Relaxed structures from a DFT study of CHCHCCHC adsorbed on Ni(111)

They can include metastable forms and reference structures, such as a clean host or a free molecule. Learned potentials proposed many of the starting structures, and made any amorphous part.

A slab (C5H3Ni64, net moment 36.8 μB), relaxed in rev-vdW-DF2 with the first 32 atoms held:
72
Lattice="9.8909 0 0 -4.9455 8.5658 0 0 0 22.5" pbc="T T F"
Ni 0 0 6
Ni 2.473 0 6
Ni 4.946 0 6
Ni 7.418 0 6
Ni -1.236 2.141 6
Ni 1.236 2.141 6
Ni 3.709 2.141 6
Ni 6.182 2.141 6
Ni -2.473 4.283 6
Ni 0 4.283 6
Ni 2.473 4.283 6
Ni 4.946 4.283 6
Ni -3.709 6.424 6
Ni -1.236 6.424 6
Ni 1.236 6.424 6
Ni 3.709 6.424 6
Ni 0 1.428 8.019
Ni 2.473 1.428 8.019
Ni 4.946 1.428 8.019
Ni 7.418 1.428 8.019
Ni -1.236 3.569 8.019
Ni 1.236 3.569 8.019
Ni 3.709 3.569 8.019
Ni 6.182 3.569 8.019
Ni -2.473 5.71 8.019
Ni 0 5.71 8.019
Ni 2.473 5.71 8.019
Ni 4.946 5.71 8.019
Ni -3.709 7.852 8.019
Ni -1.236 7.852 8.019
Ni 1.236 7.852 8.019
Ni 3.709 7.852 8.019
Ni 1.23 0.709 10.044
Ni 3.716 0.713 10.033
Ni 8.659 0.709 10.045
Ni 0 2.855 10.017
Ni 2.482 2.853 10.022
Ni 4.956 2.858 10.025
Ni 7.414 2.853 10.023
Ni -1.234 4.997 10.021
Ni 1.245 4.997 10.025
Ni 3.721 5.008 10.039
Ni 6.189 5.011 10.037
Ni -2.462 7.141 10.026
Ni 0.013 7.144 10.025
Ni 2.483 7.141 10.035
Ni 4.951 7.142 10.047
Ni 6.184 0.699 10.068
Ni 6.188 2.139 12.032
Ni -1.246 2.19 12.015
Ni 1.238 2.215 12.006
Ni 3.736 2.189 12.017
Ni -2.465 4.279 12.02
Ni 0.01 4.281 12.023
Ni 2.493 4.286 12.026
Ni 4.965 4.285 12.025
Ni 1.258 6.384 12.019
Ni 7.427 0.001 12.089
Ni -0.007 0.092 12.118
Ni 2.455 0.094 12.06
Ni -3.678 6.388 12.075
Ni -1.184 6.38 12.059
Ni 3.699 6.4 12.106
Ni 0.03 8.556 12.162
C -1.234 7.781 13.239
C 3.768 7.676 13.509
C -3.624 7.574 13.555
H 2.882 7.956 14.12
C 5.015 8.002 14.114
C -2.357 8.056 14.055
H 2.645 0.148 14.934
H 0.08 0.059 15.023

A slab (C5H3Ni64, net moment 37.2 μB), relaxed in rev-vdW-DF2 with the first 32 atoms held:
72
Lattice="9.8909 0 0 -4.9455 8.5658 0 0 0 22.5" pbc="T T F"
Ni 0 0 6
Ni 2.473 0 6
Ni 4.946 0 6
Ni 7.418 0 6
Ni -1.236 2.141 6
Ni 1.236 2.141 6
Ni 3.709 2.141 6
Ni 6.182 2.141 6
Ni -2.473 4.283 6
Ni 0 4.283 6
Ni 2.473 4.283 6
Ni 4.946 4.283 6
Ni -3.709 6.424 6
Ni -1.236 6.424 6
Ni 1.236 6.424 6
Ni 3.709 6.424 6
Ni 0 1.428 8.019
Ni 2.473 1.428 8.019
Ni 4.946 1.428 8.019
Ni 7.418 1.428 8.019
Ni -1.236 3.569 8.019
Ni 1.236 3.569 8.019
Ni 3.709 3.569 8.019
Ni 6.182 3.569 8.019
Ni -2.473 5.71 8.019
Ni 0 5.71 8.019
Ni 2.473 5.71 8.019
Ni 4.946 5.71 8.019
Ni -3.709 7.852 8.019
Ni -1.236 7.852 8.019
Ni 1.236 7.852 8.019
Ni 3.709 7.852 8.019
Ni 1.243 0.714 10.016
Ni 3.712 0.715 10.031
Ni 6.192 0.711 10.032
Ni 7.418 2.849 10.023
Ni 0.003 2.854 10.027
Ni 2.477 2.863 10.038
Ni 4.946 2.855 10.044
Ni -1.239 4.995 10.018
Ni 1.248 4.991 10.044
Ni 3.715 4.992 10.041
Ni 6.176 4.992 10.027
Ni -2.475 7.132 10.008
Ni 0.003 7.139 10.024
Ni 2.489 7.133 10.04
Ni 8.677 0.703 10.051
Ni 4.947 7.14 10.056
Ni 6.193 2.129 12.03
Ni 8.619 2.15 12.019
Ni -0.046 4.321 12.006
Ni 7.422 4.273 12.023
Ni -3.666 6.391 12.009
Ni -1.222 6.416 12.02
Ni 1.217 6.456 12.023
Ni -2.423 8.512 12.049
Ni 0.027 8.56 12.027
Ni 2.493 8.559 12.036
Ni 3.747 2.111 12.074
Ni 1.184 2.214 12.057
Ni 2.424 4.346 12.13
Ni 4.987 4.282 12.113
Ni 3.719 6.418 12.097
Ni -4.933 8.548 12.164
C 1.329 0.688 13.226
C 3.861 4.86 13.531
C 2.698 2.649 13.564
C 1.655 1.786 14.059
C 2.95 3.947 14.128
H 4.071 5.763 14.144
H 1.062 2.05 14.947
H 2.4 4.247 15.035
